Relaxed surfaces of MoO3SAs14Cs10I2 (P1)

Miller indices refer to the conventional cell with roughly a = 7.7 Å, b = 7.4 Å, c = 20.1 Å, alpha = 84.3°, beta = 86.1°, gamma = 90.3°. A slab's termination, or an adsorbate's site, needn't be the most stable one. Unless it was free, the lattice is the bulk crystal's, which may come from another functional.

A (001) slab (14 As, 10 Cs, 2 I, 1 Mo, 3 O and 1 S atoms), relaxed in r2SCAN+rVV10 with the first 15 atoms held:
31
Lattice="7.3883 0 0 -0.0352 7.6528 0 0 0 34.3404" pbc="T T F"
Cs 4.226 6.733 13.184
As 3.763 2.702 14.144
As 6.053 3.422 14.861
As 2.216 4.231 15.074
Cs 1.19 0.404 15.956
As 5.735 5.434 16.046
As 4.837 1.659 16.206
As 3.53 4.987 16.942
As 3.892 2.841 18.013
Cs 0.233 3.517 18.453
Cs 4.89 7.169 19.418
As 1.298 0.15 19.924
As 1.504 5.655 21.026
As 0.318 1.387 21.666
As 6.682 5.268 21.926
S 5.421 4.24 8.276
O 3.08 6.637 8.447
Cs 0.219 7.042 8.377
Mo 4.12 5.64 9.443
O 5.198 6.717 10.328
Cs 4.077 1.836 10.412
O 3.159 4.723 10.599
I 0.72 0.656 11.907
Cs 0.433 4.471 11.858
Cs 3.926 2.682 21.998
As 2.796 6.396 22.903
As 6.398 7.33 23.024
As 1.335 0.342 23.776
Cs 0.772 3.869 24.873
I 4.498 3.342 26.019
Cs 4.361 7.197 25.957

A (101) slab (28 As, 20 Cs, 4 I, 2 Mo, 6 O and 2 S atoms), relaxed in r2SCAN+rVV10 with the first 19 atoms held:
62
Lattice="7.3883 0 0 -2.0267 20.9244 0 0 0 30.3472" pbc="T T F"
O 0.496 15.768 12.676
As 0.154 9.183 12.812
Cs 5.559 5.745 13.146
Cs 1.846 2.113 13.367
Cs 5.167 16.562 13.621
O 2.873 14.604 13.749
As 1.468 7.628 14.094
As 3.673 8.617 14.252
Cs 2.165 11.737 14.632
I 0.311 19.139 14.858
Cs 4 20.629 15.49
I 5.843 13.322 15.561
As 4.62 2.958 15.859
As 6.83 3.933 15.957
Cs 1.456 15.543 16.094
Cs -0.907 9.49 16.726
Cs 2.829 5.921 16.919
As 0.715 2.354 17.228
As 6.589 5.629 17.676
I 5.962 11.459 8.314
As 4.769 0.798 8.385
Cs 4.217 18.561 8.535
As 6.923 1.855 8.593
Cs 2.272 12.426 8.935
Cs 2.817 3.636 9.498
Cs 6.48 7.65 9.59
As 0.872 0.286 9.876
As 6.55 3.426 10.399
As 4.449 0.243 10.652
As 2.767 7.341 10.688
S 3.13 15.822 10.698
As 1.71 9.604 11.091
Cs 0.523 18.356 11.264
As 4.707 20.698 11.612
O 1.416 13.213 11.734
Cs 5.915 12.352 11.936
As 5.568 2.023 12.011
As 3.991 9.172 11.991
Mo 1.909 14.798 12.29
As 1.835 5.969 12.355
S 4.255 17.396 17.21
As 2.887 9.864 17.937
As 4.306 2.475 18.136
As 1.644 12.075 18.315
Cs 0.078 20.09 18.63
O 1.507 16.647 18.879
As 6.589 2.005 18.996
Cs -1.345 14.822 19
Mo 3.061 17.445 19.119
As 3.944 11.729 19.282
As 5.576 4.323 19.357
As 1.922 8.436 19.54
O 2.789 19.099 19.632
As 0.108 11.533 20.02
O 3.94 16.543 20.339
Cs 1.785 4.196 20.387
Cs 5.582 8.268 20.572
As 1.487 10.021 21.333
Cs 2.108 14.349 21.338
As 3.608 11.138 21.541
Cs 3.605 20.866 21.825
I 1.97 0.746 22.103

A (1-11) slab (28 As, 20 Cs, 4 I, 2 Mo, 6 O and 2 S atoms), relaxed in r2SCAN+rVV10 with the first 22 atoms held:
62
Lattice="10.6129 0 0 -3.126 20.7886 0 0 0 27.3125" pbc="T T F"
Cs 5.262 9.082 11.725
I 0.327 15.417 11.827
As 4.18 17.732 11.934
As 6.287 18.743 12.84
As 4.173 20.13 12.795
Cs -0.045 1.701 12.858
Cs -0.775 11.924 12.971
As 6.985 6.554 13.305
Cs 5.815 2.859 13.383
As 9.09 5.215 13.436
S 6.291 12.022 13.621
Cs 3.254 13.914 13.671
I 2.388 10.053 14.008
As 9.03 7.674 14.226
Cs 8.18 16.067 14.385
As 3.299 0.63 14.586
As -1.283 19.507 14.701
Cs 1.866 6.003 15
Cs 1.915 17.613 14.957
As 5.685 5.996 15.187
As 8.878 3.98 15.424
O 0.286 13.148 15.477
As 1.663 5.161 8.225
Cs 0.751 1.421 8.339
As 3.772 3.776 8.31
As 3.778 6.182 9.124
As 5.602 19.925 9.428
Cs 3.32 14.538 9.633
As 4.217 17.959 9.587
Cs 7.06 4.332 10.011
Cs 7.511 16.036 9.994
As 0.424 4.52 10.125
As 3.618 2.508 10.294
O 5.192 11.851 10.515
As 7.451 0.636 10.83
O 7.851 12.943 10.893
As 7.469 19.446 10.897
Cs 0.646 7.836 11.159
Cs 0.87 19.638 11.198
As 3.679 5.937 11.476
Mo 6.226 12.835 11.532
As 2.276 4.005 11.635
O 5.516 14.451 11.558
As 1.996 2.198 15.895
Cs 5.868 9.56 16.046
As 5.157 0.142 16.062
Cs 9.1 0.108 16.218
O 2.39 14.888 16.269
O -0.31 15.798 16.428
As 8.913 7.462 16.565
Mo 0.735 14.403 16.618
As 7.512 5.505 16.712
I 5.488 17.211 16.805
Cs -0.241 10.675 17.105
As -1.329 19.334 17.069
I 7.203 12.753 17.649
As 1.812 0.931 17.882
Cs 4.861 3.188 17.892
As 0.794 20.297 17.97
S 0.661 13.655 18.718
Cs 4.054 14.459 18.651
Cs -1.988 16.178 18.793

A (1-10) slab (28 As, 20 Cs, 4 I, 2 Mo, 6 O and 2 S atoms), relaxed in r2SCAN+rVV10 with the first 23 atoms held:
62
Lattice="10.6129 0 0 2.3679 19.965 0 0 0 27.2008" pbc="T T F"
I 2.388 7.442 11.61
As 4.18 15.396 11.573
As 5.685 3.218 11.711
S 6.291 9.444 11.741
Cs 3.254 11.26 12.273
As 6.287 16.141 12.708
As 4.173 17.494 13.019
As 7.495 2.351 13.058
As 8.91 4.248 13.419
Cs 8.18 13.159 13.516
Cs 5.702 6.257 13.572
Cs 7.442 19.758 13.685
O 10.899 10.057 13.823
Cs 0.321 0.778 14.49
Cs 10.381 7.217 14.481
Cs 1.915 14.506 14.465
As 9.33 16.403 14.703
O 2.419 11.519 15.036
As 3.596 3.042 15.144
As 10.786 18.28 15.081
Mo 11.398 10.92 15.268
As 1.492 4.369 15.36
O 10.319 12.274 15.52
Cs 3.311 12.939 8.522
O 5.223 10.064 8.682
Cs 5.049 7.176 9.145
Cs 5.997 0.608 9.29
Cs 7.5 14.268 9.272
O 7.848 11.076 9.364
As 4.228 16.227 9.363
As 5.61 18.17 9.727
As 9.088 2.947 9.805
Mo 6.226 10.777 9.935
As 6.957 4.261 10.032
O 5.489 12.32 10.365
I 10.953 13.223 10.792
Cs 9.799 9.461 11.048
As 7.478 17.317 11.017
As 9.02 5.094 11.21
As 8.883 1.236 11.404
Cs 11.492 17.419 11.366
As 4.327 19.256 11.46
Cs 1.735 3.357 11.725
I 5.553 13.144 16.149
As 3.553 5.284 16.445
As 12.656 17.42 16.366
Cs 5.972 17.147 16.519
Cs 4.255 9.642 16.702
As 3.457 1.41 16.831
As 9.479 19.417 16.769
Cs 6.833 3.322 16.902
I 7.502 7.733 16.89
As 9.318 15.574 16.932
As 10.883 3.339 17.109
S 11.359 9.574 17.053
Cs 8.71 11.996 17.921
As 11.436 16.303 18.048
As 9.325 17.669 18.349
As 2.152 2.629 18.471
As 3.518 4.61 18.694
Cs 10.973 6.51 18.686
Cs 10.08 0.026 18.854

A (011) slab (28 As, 20 Cs, 4 I, 2 Mo, 6 O and 2 S atoms), relaxed in r2SCAN+rVV10 with the first 18 atoms held:
62
Lattice="7.6528 0 0 1.3951 20.6741 0 0 0 29.7283" pbc="T T F"
As 4.97 16.372 12.437
As 2.824 17.314 13.056
As 4.984 1.657 13.273
As 1.637 15.324 13.492
Cs 7.184 7.041 13.759
Cs 1.224 0.47 14.106
As 3.395 13.707 14.323
As 5.408 14.932 14.334
Cs 7.146 18.405 14.406
Cs 4.242 10.328 15.323
I 8.059 10.409 15.373
I 1.473 4.364 15.668
Cs 5.251 4.019 15.816
O 6.032 6.791 16.5
As 5.924 0.785 16.787
Cs 3.482 16.766 16.774
As 5.237 20.361 16.781
Cs 8.017 14.109 17.034
Cs 5.712 5.953 8.383
I 1.875 6.386 8.604
Cs 3.865 11.913 8.602
I 7.693 12.346 8.562
As 5.889 2.562 9.599
As 3.918 1.321 9.66
Cs 3.564 18.809 9.668
Cs 7.978 16.006 10.202
O 3.756 9.612 10.403
As 7.68 1.138 10.571
Cs 0.814 9.226 10.682
As 4.233 14.9 10.678
O 5.738 7.535 10.849
As 7.979 19.817 11.147
As 4.373 0.018 11.632
Cs 2.594 4.099 11.595
Mo 4.615 8.661 11.6
As 2.69 13.61 11.924
As 6.544 2.922 12.025
Cs 6.721 12.443 12.281
O 5.612 9.722 12.584
S 3.182 7.602 12.97
Cs 1.69 7.813 17.617
As 8.949 19.801 17.674
As 4.116 13 17.855
O 4.562 8.668 18.039
Mo 5.471 7.183 18.109
As 7.663 17.918 18.253
Cs 2.631 2.241 18.733
As 5.576 19.019 18.769
S 4.191 5.494 18.886
As 2.564 11.683 19.072
As 6.61 0.976 19.222
O 6.864 7.345 19.181
Cs 6.448 10.692 19.53
As 4.705 14.546 19.6
As 2.489 15.407 20.081
Cs 7.136 4.638 20.366
As 6.362 20.524 20.5
As 1.386 13.378 20.558
Cs 2.536 18.93 20.885
As 3.154 11.893 21.515
As 5.075 13.228 21.585
Cs 6.938 16.287 21.594

A (01-1) slab (28 As, 20 Cs, 4 I, 2 Mo, 6 O and 2 S atoms), relaxed in r2SCAN+rVV10 with the first 24 atoms held:
62
Lattice="7.6528 0 0 1.3271 22.0558 0 0 0 30.0521" pbc="T T F"
O 6.032 13.048 12.517
Cs 1.568 14.585 12.871
Cs 2.121 1.921 12.96
As 4.252 4.794 13.024
As 3.361 20.059 13.069
As 6.402 3.698 13.284
As 4.984 7.045 13.376
Mo 5.37 14.392 13.431
I 1.473 10.658 13.452
Cs 5.251 10.491 13.788
O 6.695 15.357 14.061
Cs 1.224 6.678 14.779
Cs 6.656 0.062 14.876
S 4.15 13.677 15.176
Cs 4.208 18.128 16.016
I 8.025 18.222 16.003
As 4.152 21.764 16.195
As 1.428 3.078 16.455
As 3.575 1.959 16.593
As 5.924 8.652 16.62
Cs 5.751 4.783 16.779
Cs 7.15 14.609 16.95
As 3.842 7.811 17.325
Cs 2.507 11.115 17.319
Cs 8.125 19.002 8.462
I 8.003 14.722 9.214
Cs 4.192 15.178 9.469
As 4.193 18.586 9.497
As 2.601 21.889 9.728
As 4.803 20.9 9.8
As 5.874 5.538 9.865
Cs 5.864 1.702 10.143
Cs 7.12 11.265 10.463
As 3.854 4.618 10.641
Cs 2.473 7.716 10.805
As 2.704 18.342 11.331
As 1.564 20.642 11.43
As 7.586 4.864 11.601
As 6.533 7.228 11.602
As 5.31 21.036 12.154
Cs 6.674 17.846 12.344
O 4.396 15.38 12.357
As 2.591 21.577 17.967
As 0.24 1.837 18.079
As 7.621 7.999 18.293
As 6.546 10.424 18.256
O 4.464 18.108 18.872
Cs 6.551 20.844 18.893
As 4.013 2.071 18.956
O 6.293 15.914 19.356
As 2.004 1.121 19.742
Cs 1.938 4.921 19.677
As 4.249 7.976 19.712
Cs 1.662 17.388 19.786
As 6.409 6.907 19.972
As 4.971 10.258 19.997
I 1.596 13.457 20.068
Mo 5.518 17.343 20.064
O 6.766 18.476 20.529
Cs 5.455 13.633 21.08
Cs 1.065 9.787 21.217
S 4.331 16.717 21.824

A (102) slab (28 As, 20 Cs, 4 I, 2 Mo, 6 O and 2 S atoms), relaxed in r2SCAN+rVV10 with the first 22 atoms held:
62
Lattice="7.3883 0 0 -2.0619 24.3424 0 0 0 29.683" pbc="T T F"
As 0.19 9.223 12.569
As -1.276 23.995 12.554
As 1.865 6.018 13.112
As 4.401 0.139 13.381
Cs 2.2 12.206 13.539
Cs 1.491 16.275 13.793
Cs 5.595 6.044 13.919
As 5.68 2.191 14.011
I 5.879 13.997 13.95
As 3.708 9.115 14.112
As 1.504 8.124 14.258
As 4.62 24.18 14.378
Cs 0.561 21.739 14.465
S 3.179 19.236 14.884
Cs 1.881 2.645 15.218
Cs -0.871 10.69 16.211
O 1.356 17.129 16.648
Mo 1.898 18.792 16.676
O 0.496 19.846 16.739
Cs 5.833 16.267 17.043
As 6.865 5.158 17.144
As 1.701 13.492 17.058
Cs 0.523 17.35 8.165
S 3.119 15.165 8.529
O 1.495 12.687 10.102
O 0.267 15.261 10.128
Mo 1.808 14.39 10.182
Cs 6.64 6.4 10.309
Cs 6.048 11.895 10.636
As 6.885 0.765 10.83
As 1.72 9.093 10.763
As 2.807 6.815 11.102
As 2.617 24.169 11.055
Cs 2.853 2.866 11.178
Cs 5.091 16.324 11.248
I 0.276 19.169 11.412
O 2.647 14.719 11.696
As 4.004 8.958 11.774
Cs 4.085 21.081 11.918
As 6.64 2.894 11.983
As 4.68 4.129 17.248
As 2.888 11.233 17.274
Cs 5.174 20.959 17.306
Cs 2.807 7.205 17.379
I 0.495 23.681 17.804
Cs 6.168 1.087 18.126
As 3.968 13.368 18.111
O 2.844 19.076 18.127
As 6.462 7.282 18.239
As 0.761 4.048 18.835
As 0.124 13.427 18.811
As 1.903 10.293 19.196
As 4.302 4.308 19.578
Cs 1.973 16.42 19.773
Cs 1.481 20.846 20.01
As 5.474 6.463 20.225
Cs 5.581 10.403 20.222
I -1.432 18.638 20.155
As 3.611 13.384 20.441
As 1.468 12.295 20.496
As 6.584 4.207 20.61
Cs 1.695 6.846 21.049
